Relaxed structures: Fd-3m MgIn2S4(100) on I-42m Cu2CdSnS4(001)

1 cell of MgIn2S4(100) on 2 of Cu2CdSnS4(001), with [01-1] along [110]; the film is strained by +3.3% and +3.3% in the plane and −4.5% along its normal. The learned potential PET-MAD placed the film on the substrate, for up to three pairs of terminations. DFT then relaxed up to 6 Å on each side of the interface, with the rest of the substrate held and the rest of the film rigid, and the same atoms of each slab alone.

The interface (10 Cd, 20 Cu, 14 In, 7 Mg, 68 S and 10 Sn atoms), relaxed in r2SCAN+rVV10:
129
Lattice="5.559 5.559 0 -5.559 5.559 0 0 0 60.48" pbc="T T F"
Cu 0.001 2.786 7.489
Cu 0.001 8.345 7.489
S -3.994 4.215 7.569
S 1.565 4.215 7.569
S -1.553 6.904 7.569
S 4.006 6.904 7.569
Sn -2.776 2.78 9.104
Cd -5.557 5.559 9.074
Cd 0.002 5.559 9.074
Sn -2.776 8.339 9.104
S -1.428 4.121 10.63
S -4.121 6.993 10.631
S 1.438 6.993 10.631
S -1.428 9.68 10.63
Cu 0.003 2.775 11.805
Cu -2.775 5.553 11.802
Cu 2.784 5.553 11.802
Cu 0.003 8.334 11.805
S -1.342 1.342 13.003
S -4.217 4.217 13.003
S 1.342 4.217 13.003
S -1.342 6.901 13.003
Sn 0 0 14.522
Cd -2.779 2.78 14.522
Cd 2.78 2.78 14.522
Sn 0 5.559 14.522
S 1.342 1.342 16.042
S -1.342 4.217 16.042
S 4.217 4.217 16.042
S 1.342 6.901 16.042
Cu 0 2.78 17.236
Cu -2.78 5.559 17.236
Cu 2.78 5.559 17.236
Cu 0 8.338 17.236
S -1.437 1.437 18.431
S -4.122 4.122 18.431
S 1.437 4.122 18.431
S -1.437 6.996 18.431
Cd 0 0 19.951
Sn -2.779 2.78 19.951
Sn 2.78 2.78 19.951
Cd 0 5.559 19.951
S 1.437 1.437 21.47
S -1.437 4.122 21.47
S 4.122 4.122 21.47
S 1.437 6.996 21.47
Cu 0 2.78 22.665
Cu -2.78 5.559 22.665
Cu 2.78 5.559 22.665
Cu 0 8.338 22.665
S -1.342 1.342 23.859
S -4.217 4.217 23.859
S 1.342 4.217 23.859
S -1.342 6.901 23.859
Sn 0 0 25.379
Cd -2.779 2.78 25.379
Cd 2.779 2.78 25.379
Sn 0 5.559 25.379
S 1.342 1.342 26.899
S -1.342 4.217 26.899
S 4.217 4.217 26.899
S 1.342 6.901 26.899
Cu 0.006 2.788 28.085
Cu -2.788 5.551 28.09
Cu 2.781 5.566 28.089
Cu -0.011 8.32 28.085
S -1.431 1.444 29.273
S 1.407 4.16 29.281
S -1.412 6.951 29.28
S 1.425 9.663 29.277
Sn -2.698 8.418 30.717
Sn 2.726 8.282 30.807
Cd -0.04 11.059 30.778
Cd -0.043 5.5 30.921
S 1.353 1.602 32.169
S 4.073 4.157 32.336
S -1.67 4.173 32.358
S 1.531 6.879 32.366
Cu -0.297 7.95 32.938
Cu -0.529 2.503 33.187
S -1.168 6.648 34.568
S -0.479 0.917 34.713
In -3.569 6.615 34.677
Mg -0.262 7.537 36.568
S -0.726 3.957 37.116
In -0.853 1.389 37.151
S 1.947 6.638 37.216
S -3.703 6.939 37.342
S -1.18 9.68 37.285
In 1.759 3.997 37.547
Mg -2.23 5.298 38.562
S -1.024 1.154 39.754
S -3.829 3.901 39.815
In 1.894 6.835 39.809
S -0.778 6.911 39.788
In -0.927 9.618 39.823
S 1.985 4.182 40.028
Mg 0.463 2.618 41.115
In -3.708 4.005 42.4
S -1.032 4.123 42.405
S -3.604 6.667 42.402
In -0.929 6.785 42.4
S 1.747 6.901 42.396
S -0.825 9.447 42.397
Mg 3.242 5.398 43.687
S -0.809 1.333 44.976
S 1.734 3.903 44.974
In -0.925 4.008 44.972
S -3.587 4.111 44.966
S -1.045 6.684 44.968
In -3.707 6.785 44.971
Mg 0.463 8.177 46.257
S 2.061 6.655 47.298
In 1.92 4.007 47.539
S -3.801 6.905 47.549
In -0.847 1.178 47.559
S -0.791 3.828 47.552
S -0.986 9.675 47.668
Mg -2.457 5.226 48.737
S -0.785 6.784 49.805
In 1.866 6.911 49.757
S 1.928 4.307 50.077
S -1.067 1.17 50.184
S -3.767 3.802 50.285
In -0.828 9.513 50.31
Mg -0.212 3.404 50.985
In -1.012 6.615 52.311
S -1.217 8.938 52.718
S -0.781 4.422 53.057

The strained slab of Fd-3m MgIn2S4(100) alone (14 In, 7 Mg and 28 S atoms), relaxed in r2SCAN+rVV10:
49
Lattice="5.559 5.559 0 -5.559 5.559 0 0 0 32" pbc="T T F"
S -1.363 6.937 6.609
S -0.317 0.964 6.959
In -3.557 6.723 7.336
Mg -0.296 7.553 8.634
In -0.892 1.325 9.369
S -0.742 3.94 9.416
S 1.891 6.655 9.493
S -1.228 9.646 9.596
In 1.719 4.023 9.901
S -3.721 6.926 9.855
Mg -2.169 5.267 10.937
S -1.054 1.165 12.019
S -3.841 3.913 12.135
S -0.773 6.921 12.138
In 1.882 6.865 12.121
In -0.943 9.629 12.139
S 1.965 4.211 12.369
Mg 0.447 2.623 13.432
In -3.724 4.009 14.717
S -1.048 4.127 14.722
S -3.62 6.671 14.719
In -0.946 6.79 14.717
S 1.731 6.905 14.713
S -0.841 9.451 14.714
Mg 3.226 5.402 16.004
S -0.825 1.337 17.293
S 1.718 3.908 17.291
In -0.941 4.012 17.289
S -3.603 4.115 17.283
S -1.061 6.688 17.285
In -3.723 6.789 17.287
Mg 0.447 8.181 18.574
S 2.045 6.659 19.615
In -0.863 1.182 19.875
S -0.807 3.832 19.869
In 1.904 4.011 19.856
S -3.817 6.91 19.866
S -1.002 9.679 19.985
Mg -2.473 5.23 21.053
S -0.801 6.788 22.122
In 1.85 6.915 22.073
S 1.912 4.311 22.394
S -1.083 1.175 22.501
S -3.783 3.807 22.602
In -0.844 9.517 22.627
Mg -0.228 3.408 23.302
In -1.028 6.62 24.627
S -1.233 8.942 25.035
S -0.797 4.426 25.374
